Relaxed point defects in GdRhAl4Si2 (P4/mmm)

Each is one defect in a periodic cell, named by the atoms that it adds and removes. Nearby atoms may have rearranged, and its site needn't be the most stable one. Unless it was free, the lattice is the bulk crystal's, which may come from another functional.

One interstitial H atom (Al8Gd2HRh2Si4, net moment 14.2 μB), relaxed in r2SCAN with the lattice free:
17
Lattice="4.122 -4.122 0 -8.396 -0.1519 0 20.99 0.3797 -8.0631" pbc="T T T"
Gd 16.803 0.294 -7.942
Si 14.686 -1.863 -6.939
Si 18.874 -1.777 -6.88
Al 14.619 -3.929 -5.376
Al 8.356 -1.948 -5.376
Al 12.616 -1.813 -5.423
Al 6.24 0.055 -5.423
Rh 8.315 -4.04 -4.024
Rh 12.465 -3.916 -4.024
H 11.31 -2.761 -4.024
Al 6.223 -4.081 -2.672
Al 8.356 -1.948 -2.672
Al 4.22 -1.965 -2.625
Al 6.24 0.055 -2.625
Si 2.082 -2.081 -1.169
Si -2.106 -2.167 -1.11
Gd 0.011 -0.01 -0.106
